Relaxed surfaces of Ti2O3 (Ia-3)

Miller indices refer to the conventional cell with roughly a = 9.7 Å. A slab's termination, or an adsorbate's site, needn't be the most stable one. Unless it was free, the lattice is the bulk crystal's, which may come from another functional.

A (111) slab with CO added as an adsorbate (1 C, 73 O and 48 Ti atoms, net moment 48 μB), relaxed in r2SCAN+U with the first 40 atoms held:
122
Lattice="13.5772 0 0 6.7886 11.7582 0 0 0 22.1989" pbc="T T F"
O 13.644 1.756 6.173
O 8.324 10.842 6.203
O 18.817 10.887 6.197
O 6.623 2.036 6.516
O 10.319 2.14 6.545
O 8.49 4.727 6.52
O 5.234 5.003 6.525
O 3.499 1.71 6.609
O 11.724 4.671 6.608
O 6.558 7.888 6.565
O 11.779 10.976 6.634
O 17.212 7.836 6.656
Ti 13.578 0.017 6.858
Ti 8.471 2.651 6.92
Ti 4.856 3.094 6.926
Ti 7.036 6.033 6.923
Ti 6.608 0.136 7.096
Ti 10.452 0.233 7.121
Ti 1.761 2.577 7.122
Ti 10.127 5.664 7.103
Ti 3.595 5.956 7.104
Ti 8.151 8.954 7.136
Ti 12.168 2.855 7.202
Ti 18.616 9.154 7.208
Ti 9.913 11.562 7.225
Ti 13.292 5.839 7.342
Ti 15.447 8.599 7.359
Ti 11.984 9.075 7.351
O 15.134 6.547 7.473
O 11.669 7.127 7.466
O 13.922 9.826 7.469
O 8.562 0.653 7.665
O 3.07 4.013 7.661
O 8.73 7.094 7.671
O 13.938 3.788 7.838
O 9.909 9.538 7.826
O 16.869 10.175 7.828
O 1.458 0.873 8.108
O 12.102 0.862 8.078
O 6.803 10.066 8.102
O 5.231 2.98 8.885
O 8.389 3.054 8.877
O 6.745 5.725 8.874
O 6.463 0.1 9.106
O 10.27 5.537 9.098
O 3.642 6.11 9.105
O 18.496 8.564 9.241
O 10.499 11.746 9.22
O 11.758 3.2 9.287
O 13.301 5.933 9.379
O 15.395 8.559 9.383
O 12.078 9.028 9.373
Ti 15.262 6.571 9.649
Ti 11.638 7.009 9.633
Ti 13.854 9.928 9.638
Ti 8.254 1.086 9.665
Ti 3.594 4.075 9.67
Ti 8.53 6.592 9.666
Ti 6.793 3.92 9.839
Ti 13.579 3.928 9.836
Ti 10.208 9.791 9.822
Ti 16.988 9.841 9.858
Ti 1.931 0.793 10.025
Ti 5.05 1.231 10.033
Ti 9.997 3.739 10.032
Ti 5.343 6.776 10.018
Ti 6.489 9.681 10.031
Ti 11.915 1.226 10.095
O 13.878 1.924 10.323
O 8.383 10.534 10.29
O 18.563 11.076 10.334
O 9.91 7.853 10.418
O 15.428 11.033 10.446
O 15.41 4.624 10.457
O 9.954 1.713 10.589
O 3.287 2.271 10.601
O 7.16 7.744 10.561
O 6.816 2.114 10.812
O 5.207 4.806 10.804
O 8.356 4.839 10.806
O 12.105 6.999 11.602
O 15.064 7.005 11.579
O 13.554 9.536 11.577
O 10.496 10.018 11.845
O 13.221 4.046 11.857
O 17.044 9.455 11.865
O 4.81 0.738 12.042
O 5.023 7.229 12.029
O 10.535 3.818 12.058
O 6.525 9.817 12.067
O 1.812 0.616 12.278
O 12.144 1.229 12.315
Ti 13.863 2.083 12.32
Ti 8.472 10.45 12.281
Ti 14.977 5.064 12.482
Ti 10.443 8.009 12.479
Ti 15.272 10.459 12.472
Ti 9.965 1.892 12.6
Ti 3.422 2.168 12.599
Ti 11.825 5.266 12.578
Ti 16.677 7.633 12.569
Ti 6.953 7.727 12.557
Ti 12.231 10.645 12.579
Ti 18.432 10.93 12.581
Ti 6.527 1.839 12.76
Ti 8.715 4.744 12.765
Ti 5.112 5.199 12.751
Ti 13.561 7.852 12.818
O 9.813 0.086 13.006
O 1.821 3.126 13.066
O 5.067 3.135 13.144
O 16.814 5.684 13.069
O 6.955 5.818 13.142
O 10.083 6.113 13.117
O 8.609 8.584 13.065
O 13.806 11.727 13.108
O 8.304 2.862 13.163
O 13.544 6.056 13.496
O 15.136 8.7 13.488
O 12.096 8.774 13.521
C 18.805 10.649 14.589
O 19.11 10.485 15.69

A (111) slab with CO added as an adsorbate (1 C, 73 O and 48 Ti atoms, net moment 48 μB), relaxed in r2SCAN+U with the first 40 atoms held:
122
Lattice="13.5772 0 0 6.7886 11.7582 0 0 0 22.1989" pbc="T T F"
O 13.644 1.756 6.173
O 8.324 10.842 6.203
O 18.817 10.887 6.197
O 6.623 2.036 6.516
O 10.319 2.14 6.545
O 8.49 4.727 6.52
O 5.234 5.003 6.525
O 3.499 1.71 6.609
O 11.724 4.671 6.608
O 6.558 7.888 6.565
O 11.779 10.976 6.634
O 17.212 7.836 6.656
Ti 13.578 0.017 6.858
Ti 8.471 2.651 6.92
Ti 4.856 3.094 6.926
Ti 7.036 6.033 6.923
Ti 6.608 0.136 7.096
Ti 10.452 0.233 7.121
Ti 1.761 2.577 7.122
Ti 10.127 5.664 7.103
Ti 3.595 5.956 7.104
Ti 8.151 8.954 7.136
Ti 12.168 2.855 7.202
Ti 18.616 9.154 7.208
Ti 9.913 11.562 7.225
Ti 13.292 5.839 7.342
Ti 15.447 8.599 7.359
Ti 11.984 9.075 7.351
O 15.134 6.547 7.473
O 11.669 7.127 7.466
O 13.922 9.826 7.469
O 8.562 0.653 7.665
O 3.07 4.013 7.661
O 8.73 7.094 7.671
O 13.938 3.788 7.838
O 9.909 9.538 7.826
O 16.869 10.175 7.828
O 1.458 0.873 8.108
O 12.102 0.862 8.078
O 6.803 10.066 8.102
O 5.245 2.982 8.874
O 8.388 3.054 8.875
O 6.753 5.728 8.875
O 6.468 0.093 9.105
O 10.264 5.535 9.1
O 3.64 6.11 9.103
O 18.502 8.555 9.237
O 10.491 11.742 9.227
O 11.747 3.208 9.28
O 13.293 5.929 9.381
O 15.38 8.551 9.377
O 12.07 9.031 9.374
Ti 15.256 6.557 9.648
Ti 11.633 7.013 9.632
Ti 13.848 9.926 9.64
Ti 8.262 1.086 9.67
Ti 3.602 4.073 9.664
Ti 8.533 6.593 9.668
Ti 6.796 3.919 9.834
Ti 10.182 9.795 9.834
Ti 16.972 9.802 9.837
Ti 13.583 3.918 9.852
Ti 1.945 0.807 10.038
Ti 5.059 1.233 10.02
Ti 11.891 1.275 10.049
Ti 9.984 3.738 10.046
Ti 5.337 6.763 10.019
Ti 6.526 9.661 10.027
O 13.862 1.903 10.311
O 8.305 10.556 10.309
O 18.582 11.053 10.294
O 9.888 7.85 10.41
O 15.415 4.622 10.457
O 15.44 11.024 10.453
O 9.913 1.71 10.628
O 3.314 2.288 10.578
O 7.121 7.742 10.581
O 6.818 2.11 10.797
O 5.212 4.793 10.803
O 8.347 4.851 10.809
O 12.091 7.011 11.604
O 15.053 7.001 11.57
O 13.56 9.53 11.573
O 17.077 9.417 11.822
O 10.48 10.043 11.818
O 13.224 4.033 11.854
O 4.841 0.744 12.031
O 5.02 7.187 12.03
O 10.536 3.817 12.052
O 1.928 0.683 12.217
O 12.05 1.326 12.231
O 6.438 9.734 12.22
Ti 13.894 1.997 12.332
Ti 8.369 10.504 12.34
Ti 18.518 11.006 12.319
Ti 14.968 5.049 12.479
Ti 16.686 7.603 12.534
Ti 10.414 8.047 12.481
Ti 15.322 10.43 12.466
Ti 12.236 10.656 12.547
Ti 3.428 2.186 12.587
Ti 11.828 5.268 12.567
Ti 6.96 7.682 12.578
Ti 6.541 1.828 12.74
Ti 10.063 1.898 12.697
Ti 8.735 4.733 12.76
Ti 5.11 5.179 12.753
Ti 13.551 7.855 12.806
O 16.778 11.74 13.019
O 8.314 2.832 13.096
O 1.829 3.132 13.067
O 16.811 5.671 13.074
O 10.087 6.099 13.115
O 8.611 8.573 13.075
O 13.854 11.723 13.061
O 5.084 3.122 13.155
O 6.961 5.786 13.152
O 13.536 6.062 13.49
O 15.15 8.709 13.472
O 12.09 8.792 13.508
C 10.425 2.098 14.878
O 10.555 2.125 16.005

A (111) slab with CO added as an adsorbate (1 C, 73 O and 48 Ti atoms, net moment 48 μB), relaxed in r2SCAN+U with the first 40 atoms held:
122
Lattice="13.5772 0 0 6.7886 11.7582 0 0 0 22.1989" pbc="T T F"
O 13.644 1.756 6.173
O 8.324 10.842 6.203
O 18.817 10.887 6.197
O 6.623 2.036 6.516
O 10.319 2.14 6.545
O 8.49 4.727 6.52
O 5.234 5.003 6.525
O 3.499 1.71 6.609
O 11.724 4.671 6.608
O 6.558 7.888 6.565
O 11.779 10.976 6.634
O 17.212 7.836 6.656
Ti 13.578 0.017 6.858
Ti 8.471 2.651 6.92
Ti 4.856 3.094 6.926
Ti 7.036 6.033 6.923
Ti 6.608 0.136 7.096
Ti 10.452 0.233 7.121
Ti 1.761 2.577 7.122
Ti 10.127 5.664 7.103
Ti 3.595 5.956 7.104
Ti 8.151 8.954 7.136
Ti 12.168 2.855 7.202
Ti 18.616 9.154 7.208
Ti 9.913 11.562 7.225
Ti 13.292 5.839 7.342
Ti 15.447 8.599 7.359
Ti 11.984 9.075 7.351
O 15.134 6.547 7.473
O 11.669 7.127 7.466
O 13.922 9.826 7.469
O 8.562 0.653 7.665
O 3.07 4.013 7.661
O 8.73 7.094 7.671
O 13.938 3.788 7.838
O 9.909 9.538 7.826
O 16.869 10.175 7.828
O 1.458 0.873 8.108
O 12.102 0.862 8.078
O 6.803 10.066 8.102
O 5.246 2.978 8.875
O 8.385 3.051 8.876
O 6.751 5.73 8.875
O 6.462 0.091 9.104
O 10.264 5.545 9.094
O 3.643 6.111 9.101
O 18.498 8.56 9.241
O 10.489 11.741 9.23
O 11.744 3.212 9.279
O 13.299 5.933 9.378
O 15.382 8.555 9.379
O 12.067 9.022 9.378
Ti 15.257 6.559 9.641
Ti 11.633 6.999 9.648
Ti 13.844 9.922 9.64
Ti 8.246 1.078 9.664
Ti 3.604 4.072 9.661
Ti 8.53 6.597 9.667
Ti 6.795 3.919 9.836
Ti 10.182 9.793 9.834
Ti 16.973 9.806 9.843
Ti 13.579 3.927 9.863
Ti 1.943 0.808 10.041
Ti 5.055 1.231 10.026
Ti 11.906 1.274 10.045
Ti 9.992 3.749 10.03
Ti 5.336 6.765 10.018
Ti 6.522 9.664 10.03
O 13.865 1.905 10.311
O 8.306 10.554 10.312
O 18.583 11.056 10.306
O 9.884 7.85 10.416
O 15.424 4.628 10.451
O 15.434 11.034 10.46
O 9.938 1.712 10.584
O 3.313 2.288 10.582
O 7.117 7.744 10.585
O 6.822 2.108 10.807
O 5.211 4.792 10.802
O 8.346 4.851 10.805
O 12.065 6.941 11.622
O 15.045 6.998 11.568
O 13.553 9.517 11.57
O 13.235 4.047 11.83
O 17.067 9.428 11.837
O 10.475 10.036 11.825
O 4.833 0.74 12.031
O 10.515 3.827 12.025
O 5.012 7.19 12.026
O 1.91 0.687 12.222
O 12.03 1.333 12.225
O 6.433 9.741 12.226
Ti 13.865 2.019 12.334
Ti 8.366 10.508 12.34
Ti 18.512 11.021 12.339
Ti 14.98 5.042 12.465
Ti 16.678 7.603 12.533
Ti 10.404 8.033 12.479
Ti 15.31 10.431 12.473
Ti 12.228 10.645 12.547
Ti 9.981 1.87 12.587
Ti 3.416 2.182 12.59
Ti 6.953 7.685 12.581
Ti 11.812 5.239 12.715
Ti 6.527 1.821 12.754
Ti 8.727 4.723 12.759
Ti 5.105 5.178 12.75
Ti 13.55 7.84 12.797
O 9.968 0.003 13.052
O 1.824 3.136 13.074
O 16.809 5.674 13.077
O 10.066 6.091 13.149
O 8.608 8.572 13.072
O 13.836 11.712 13.075
O 8.332 2.82 13.155
O 5.077 3.121 13.155
O 6.951 5.789 13.152
O 13.544 6.048 13.512
O 15.135 8.69 13.474
O 12.085 8.762 13.497
C 11.922 4.169 14.699
O 11.948 4.053 15.829

A (111) slab with CO added as an adsorbate (1 C, 73 O and 48 Ti atoms, net moment 48 μB), relaxed in r2SCAN+U with the first 40 atoms held:
122
Lattice="13.5772 0 0 6.7886 11.7582 0 0 0 22.1989" pbc="T T F"
O 13.644 1.756 6.173
O 8.324 10.842 6.203
O 18.817 10.887 6.197
O 6.623 2.036 6.516
O 10.319 2.14 6.545
O 8.49 4.727 6.52
O 5.234 5.003 6.525
O 3.499 1.71 6.609
O 11.724 4.671 6.608
O 6.558 7.888 6.565
O 11.779 10.976 6.634
O 17.212 7.836 6.656
Ti 13.578 0.017 6.858
Ti 8.471 2.651 6.92
Ti 4.856 3.094 6.926
Ti 7.036 6.033 6.923
Ti 6.608 0.136 7.096
Ti 10.452 0.233 7.121
Ti 1.761 2.577 7.122
Ti 10.127 5.664 7.103
Ti 3.595 5.956 7.104
Ti 8.151 8.954 7.136
Ti 12.168 2.855 7.202
Ti 18.616 9.154 7.208
Ti 9.913 11.562 7.225
Ti 13.292 5.839 7.342
Ti 15.447 8.599 7.359
Ti 11.984 9.075 7.351
O 15.134 6.547 7.473
O 11.669 7.127 7.466
O 13.922 9.826 7.469
O 8.562 0.653 7.665
O 3.07 4.013 7.661
O 8.73 7.094 7.671
O 13.938 3.788 7.838
O 9.909 9.538 7.826
O 16.869 10.175 7.828
O 1.458 0.873 8.108
O 12.102 0.862 8.078
O 6.803 10.066 8.102
O 5.232 2.979 8.885
O 8.389 3.053 8.878
O 6.745 5.723 8.873
O 6.464 0.1 9.107
O 10.27 5.537 9.098
O 3.643 6.11 9.105
O 18.495 8.564 9.238
O 10.5 11.745 9.221
O 11.757 3.197 9.288
O 13.301 5.934 9.38
O 15.395 8.56 9.382
O 12.078 9.028 9.371
Ti 15.263 6.571 9.649
Ti 11.638 7.01 9.633
Ti 13.854 9.928 9.639
Ti 8.255 1.085 9.665
Ti 3.595 4.074 9.67
Ti 8.529 6.591 9.665
Ti 6.794 3.919 9.841
Ti 13.579 3.928 9.834
Ti 10.209 9.791 9.822
Ti 16.988 9.839 9.854
Ti 1.931 0.79 10.027
Ti 5.05 1.231 10.033
Ti 9.998 3.739 10.034
Ti 5.341 6.772 10.017
Ti 6.488 9.679 10.031
Ti 11.916 1.225 10.094
O 13.879 1.924 10.319
O 8.381 10.534 10.291
O 18.561 11.076 10.331
O 9.911 7.855 10.416
O 15.43 11.033 10.448
O 15.413 4.626 10.457
O 9.954 1.712 10.591
O 3.288 2.271 10.599
O 7.159 7.74 10.56
O 6.817 2.112 10.812
O 5.209 4.803 10.806
O 8.355 4.84 10.807
O 12.103 6.998 11.603
O 15.063 7.007 11.578
O 13.55 9.533 11.575
O 13.219 4.045 11.849
O 10.495 10.019 11.846
O 17.043 9.455 11.864
O 4.809 0.741 12.044
O 5.021 7.227 12.024
O 10.529 3.814 12.063
O 6.524 9.815 12.064
O 1.812 0.616 12.273
O 12.143 1.225 12.313
Ti 13.861 2.086 12.316
Ti 8.472 10.45 12.281
Ti 14.978 5.065 12.479
Ti 10.442 8.01 12.477
Ti 15.271 10.456 12.468
Ti 9.957 1.892 12.6
Ti 3.422 2.17 12.597
Ti 11.824 5.267 12.577
Ti 16.678 7.63 12.568
Ti 6.949 7.73 12.556
Ti 12.232 10.644 12.58
Ti 18.426 10.926 12.577
Ti 6.523 1.838 12.76
Ti 8.714 4.748 12.766
Ti 5.114 5.199 12.753
Ti 13.562 7.85 12.819
O 9.809 0.086 13.018
O 1.818 3.127 13.062
O 5.062 3.135 13.147
O 16.816 5.685 13.073
O 6.953 5.818 13.142
O 10.084 6.113 13.118
O 8.608 8.582 13.064
O 13.806 11.725 13.099
O 8.295 2.863 13.161
O 13.543 6.053 13.494
O 15.134 8.7 13.489
O 12.097 8.774 13.519
C 18.749 10.604 14.589
O 18.989 10.414 15.702

A (111) slab (72 O and 48 Ti atoms, net moment 48 μB), relaxed in r2SCAN+U with the first 40 atoms held:
120
Lattice="13.5772 0 0 6.7886 11.7582 0 0 0 22.1989" pbc="T T F"
O 13.644 1.756 6.173
O 8.324 10.842 6.203
O 18.817 10.887 6.197
O 6.623 2.036 6.516
O 10.319 2.14 6.545
O 8.49 4.727 6.52
O 5.234 5.003 6.525
O 3.499 1.71 6.609
O 11.724 4.671 6.608
O 6.558 7.888 6.565
O 11.779 10.976 6.634
O 17.212 7.836 6.656
Ti 13.578 0.017 6.858
Ti 8.471 2.651 6.92
Ti 4.856 3.094 6.926
Ti 7.036 6.033 6.923
Ti 6.608 0.136 7.096
Ti 10.452 0.233 7.121
Ti 1.761 2.577 7.122
Ti 10.127 5.664 7.103
Ti 3.595 5.956 7.104
Ti 8.151 8.954 7.136
Ti 12.168 2.855 7.202
Ti 18.616 9.154 7.208
Ti 9.913 11.562 7.225
Ti 13.292 5.839 7.342
Ti 15.447 8.599 7.359
Ti 11.984 9.075 7.351
O 15.134 6.547 7.473
O 11.669 7.127 7.466
O 13.922 9.826 7.469
O 8.562 0.653 7.665
O 3.07 4.013 7.661
O 8.73 7.094 7.671
O 13.938 3.788 7.838
O 9.909 9.538 7.826
O 16.869 10.175 7.828
O 1.458 0.873 8.108
O 12.102 0.862 8.078
O 6.803 10.066 8.102
O 5.231 2.977 8.886
O 8.39 3.05 8.883
O 6.75 5.725 8.88
O 6.464 0.099 9.109
O 10.253 5.545 9.102
O 3.63 6.097 9.108
O 18.495 8.534 9.226
O 10.493 11.739 9.232
O 11.75 3.245 9.263
O 13.285 5.931 9.378
O 15.384 8.55 9.384
O 12.076 9.028 9.376
Ti 15.25 6.558 9.643
Ti 11.629 7.006 9.63
Ti 13.847 9.929 9.638
Ti 8.256 1.083 9.672
Ti 3.588 4.067 9.668
Ti 8.526 6.592 9.67
Ti 6.794 3.916 9.841
Ti 13.557 3.916 9.844
Ti 10.201 9.795 9.824
Ti 16.981 9.805 9.836
Ti 1.918 0.803 10.04
Ti 5.047 1.23 10.033
Ti 5.336 6.766 10.022
Ti 6.525 9.656 10.018
Ti 11.908 1.236 10.074
Ti 10.004 3.729 10.051
O 13.88 1.933 10.336
O 8.348 10.54 10.303
O 18.592 10.995 10.277
O 9.892 7.859 10.417
O 15.387 4.614 10.453
O 15.432 11.028 10.456
O 9.927 1.716 10.642
O 3.29 2.273 10.606
O 7.125 7.732 10.605
O 6.81 2.112 10.817
O 5.204 4.796 10.81
O 8.351 4.84 10.819
O 12.086 7 11.61
O 15.041 6.993 11.577
O 13.552 9.535 11.582
O 10.483 10.021 11.844
O 13.204 4.045 11.888
O 17.041 9.433 11.86
O 5.001 7.21 12.036
O 4.813 0.735 12.051
O 10.521 3.808 12.091
O 6.475 9.822 12.181
O 1.811 0.617 12.286
Ti 13.85 2.096 12.332
Ti 8.45 10.453 12.298
Ti 18.386 11.003 12.301
O 12.125 1.214 12.361
Ti 14.959 5.056 12.484
Ti 16.665 7.605 12.545
Ti 10.427 8.016 12.481
Ti 15.279 10.445 12.476
Ti 9.956 1.879 12.637
Ti 3.414 2.167 12.605
Ti 11.814 5.269 12.59
Ti 6.935 7.718 12.592
Ti 12.231 10.643 12.576
Ti 6.518 1.836 12.762
Ti 8.714 4.742 12.773
Ti 5.099 5.19 12.754
Ti 13.55 7.848 12.819
O 9.903 0.027 13.097
O 1.821 3.128 13.078
O 16.799 5.669 13.076
O 10.063 6.116 13.126
O 8.601 8.588 13.085
O 13.829 11.727 13.089
O 8.305 2.84 13.183
O 5.058 3.128 13.158
O 6.943 5.814 13.158
O 13.53 6.063 13.508
O 15.135 8.69 13.487
O 12.086 8.785 13.521

A (111) slab with H2O added as an adsorbate (2 H, 73 O and 48 Ti atoms, net moment 48 μB), relaxed in r2SCAN+U with the first 40 atoms held:
123
Lattice="13.5772 0 0 6.7886 11.7582 0 0 0 22.1989" pbc="T T F"
O 13.644 1.756 6.173
O 8.324 10.842 6.203
O 18.817 10.887 6.197
O 6.623 2.036 6.516
O 10.319 2.14 6.545
O 8.49 4.727 6.52
O 5.234 5.003 6.525
O 3.499 1.71 6.609
O 11.724 4.671 6.608
O 6.558 7.888 6.565
O 11.779 10.976 6.634
O 17.212 7.836 6.656
Ti 13.578 0.017 6.858
Ti 8.471 2.651 6.92
Ti 4.856 3.094 6.926
Ti 7.036 6.033 6.923
Ti 6.608 0.136 7.096
Ti 10.452 0.233 7.121
Ti 1.761 2.577 7.122
Ti 10.127 5.664 7.103
Ti 3.595 5.956 7.104
Ti 8.151 8.954 7.136
Ti 12.168 2.855 7.202
Ti 18.616 9.154 7.208
Ti 9.913 11.562 7.225
Ti 13.292 5.839 7.342
Ti 15.447 8.599 7.359
Ti 11.984 9.075 7.351
O 15.134 6.547 7.473
O 11.669 7.127 7.466
O 13.922 9.826 7.469
O 8.562 0.653 7.665
O 3.07 4.013 7.661
O 8.73 7.094 7.671
O 13.938 3.788 7.838
O 9.909 9.538 7.826
O 16.869 10.175 7.828
O 1.458 0.873 8.108
O 12.102 0.862 8.078
O 6.803 10.066 8.102
O 5.25 2.97 8.874
O 8.387 3.046 8.878
O 6.753 5.725 8.875
O 6.459 0.096 9.107
O 10.263 5.538 9.099
O 3.637 6.103 9.105
O 18.497 8.558 9.237
O 10.493 11.746 9.231
O 11.755 3.214 9.273
O 13.291 5.936 9.38
O 15.381 8.555 9.378
O 12.068 9.033 9.375
Ti 15.256 6.559 9.648
Ti 11.631 7.017 9.632
Ti 13.844 9.927 9.643
Ti 8.246 1.074 9.666
Ti 3.604 4.05 9.667
Ti 8.528 6.595 9.669
Ti 6.795 3.915 9.837
Ti 13.584 3.927 9.848
Ti 10.181 9.799 9.837
Ti 16.974 9.804 9.84
Ti 1.949 0.808 10.036
Ti 5.053 1.239 10.04
Ti 11.91 1.274 10.04
Ti 9.988 3.747 10.032
Ti 5.331 6.758 10.013
Ti 6.523 9.664 10.029
O 13.865 1.919 10.304
O 8.307 10.551 10.306
O 18.581 11.054 10.304
O 9.885 7.851 10.41
O 15.404 4.63 10.462
O 15.439 11.036 10.456
O 9.947 1.713 10.588
O 3.309 2.306 10.595
O 7.115 7.742 10.581
O 6.824 2.107 10.808
O 5.209 4.785 10.803
O 8.344 4.847 10.812
O 12.088 7.008 11.606
O 15.053 7.004 11.571
O 13.558 9.53 11.576
O 17.064 9.427 11.835
O 10.485 10.041 11.825
O 13.213 4.03 11.855
O 10.523 3.81 12.04
O 5.01 7.187 12.015
O 4.83 0.751 12.064
O 1.897 0.674 12.197
O 12.048 1.313 12.231
O 6.425 9.734 12.227
Ti 13.874 2.009 12.316
Ti 8.361 10.484 12.34
Ti 18.502 11.005 12.336
Ti 14.967 5.045 12.471
Ti 16.682 7.606 12.538
Ti 10.412 8.044 12.482
Ti 15.307 10.435 12.477
Ti 9.985 1.86 12.594
Ti 11.822 5.26 12.56
Ti 6.949 7.675 12.577
Ti 12.237 10.648 12.566
Ti 3.401 2.094 12.651
Ti 5.1 5.177 12.747
Ti 6.549 1.85 12.763
Ti 8.742 4.734 12.764
Ti 13.553 7.847 12.809
O 9.971 -0.001 13.065
O 1.811 3.129 13.066
O 16.81 5.678 13.099
O 10.092 6.09 13.133
O 8.606 8.557 13.071
O 13.846 11.72 13.071
O 8.35 2.823 13.172
O 5.15 3.148 13.206
O 6.952 5.79 13.155
O 13.542 6.056 13.491
O 15.146 8.697 13.48
O 12.093 8.783 13.515
O 3.589 1.738 14.873
H 4.284 2.418 14.945
H 2.794 2.133 15.25

A (111) slab with H2O added as an adsorbate (2 H, 73 O and 48 Ti atoms, net moment 48 μB), relaxed in r2SCAN+U with the first 40 atoms held:
123
Lattice="13.5772 0 0 6.7886 11.7582 0 0 0 22.1989" pbc="T T F"
O 13.644 1.756 6.173
O 8.324 10.842 6.203
O 18.817 10.887 6.197
O 6.623 2.036 6.516
O 10.319 2.14 6.545
O 8.49 4.727 6.52
O 5.234 5.003 6.525
O 3.499 1.71 6.609
O 11.724 4.671 6.608
O 6.558 7.888 6.565
O 11.779 10.976 6.634
O 17.212 7.836 6.656
Ti 13.578 0.017 6.858
Ti 8.471 2.651 6.92
Ti 4.856 3.094 6.926
Ti 7.036 6.033 6.923
Ti 6.608 0.136 7.096
Ti 10.452 0.233 7.121
Ti 1.761 2.577 7.122
Ti 10.127 5.664 7.103
Ti 3.595 5.956 7.104
Ti 8.151 8.954 7.136
Ti 12.168 2.855 7.202
Ti 18.616 9.154 7.208
Ti 9.913 11.562 7.225
Ti 13.292 5.839 7.342
Ti 15.447 8.599 7.359
Ti 11.984 9.075 7.351
O 15.134 6.547 7.473
O 11.669 7.127 7.466
O 13.922 9.826 7.469
O 8.562 0.653 7.665
O 3.07 4.013 7.661
O 8.73 7.094 7.671
O 13.938 3.788 7.838
O 9.909 9.538 7.826
O 16.869 10.175 7.828
O 1.458 0.873 8.108
O 12.102 0.862 8.078
O 6.803 10.066 8.102
O 5.239 2.972 8.88
O 8.378 3.047 8.88
O 6.754 5.721 8.875
O 6.458 0.094 9.107
O 10.263 5.537 9.099
O 3.636 6.108 9.101
O 18.502 8.557 9.234
O 10.493 11.748 9.236
O 11.752 3.212 9.275
O 13.291 5.931 9.38
O 15.387 8.553 9.376
O 12.067 9.032 9.372
Ti 15.255 6.557 9.647
Ti 11.632 7.016 9.63
Ti 13.849 9.924 9.636
Ti 8.232 1.077 9.674
Ti 3.601 4.069 9.663
Ti 8.527 6.592 9.667
Ti 6.788 3.906 9.848
Ti 13.584 3.919 9.85
Ti 10.183 9.798 9.833
Ti 16.98 9.807 9.835
Ti 1.946 0.807 10.04
Ti 11.904 1.277 10.043
Ti 9.983 3.747 10.031
Ti 5.337 6.764 10.009
Ti 6.523 9.664 10.028
Ti 5.066 1.233 10.055
O 13.868 1.904 10.314
O 8.304 10.555 10.308
O 18.589 11.058 10.304
O 9.884 7.849 10.408
O 15.444 11.034 10.443
O 15.412 4.621 10.462
O 9.939 1.714 10.585
O 3.313 2.286 10.587
O 7.118 7.744 10.58
O 6.817 2.112 10.834
O 5.206 4.802 10.796
O 8.343 4.847 10.815
O 12.081 7.007 11.606
O 15.04 7 11.565
O 13.563 9.513 11.56
O 13.209 4.029 11.848
O 17.074 9.432 11.827
O 10.478 10.045 11.815
O 10.511 3.812 12.043
O 5.01 7.199 12.016
O 4.842 0.755 12.08
O 1.917 0.678 12.227
O 12.023 1.325 12.225
O 6.434 9.739 12.225
Ti 13.868 1.986 12.337
Ti 8.369 10.506 12.336
Ti 18.513 11.017 12.339
Ti 14.957 5.045 12.478
Ti 16.675 7.611 12.524
Ti 10.412 8.052 12.477
Ti 15.313 10.426 12.454
Ti 12.247 10.655 12.537
Ti 9.975 1.854 12.591
Ti 3.402 2.187 12.594
Ti 11.819 5.257 12.556
Ti 6.953 7.687 12.576
Ti 5.089 5.204 12.737
Ti 6.505 1.887 12.85
Ti 8.744 4.748 12.763
Ti 13.55 7.847 12.802
O 13.877 11.687 13.03
O 9.965 0.002 13.08
O 15.377 3.13 13.071
O 5.042 3.17 13.119
O 16.798 5.685 13.075
O 10.089 6.096 13.135
O 8.612 8.576 13.07
O 8.345 2.832 13.204
O 6.949 5.799 13.152
O 13.531 6.055 13.488
O 15.15 8.689 13.471
O 12.093 8.797 13.504
H 7.025 0.643 14.937
O 6.604 1.506 15.082
H 7.308 2.089 15.393
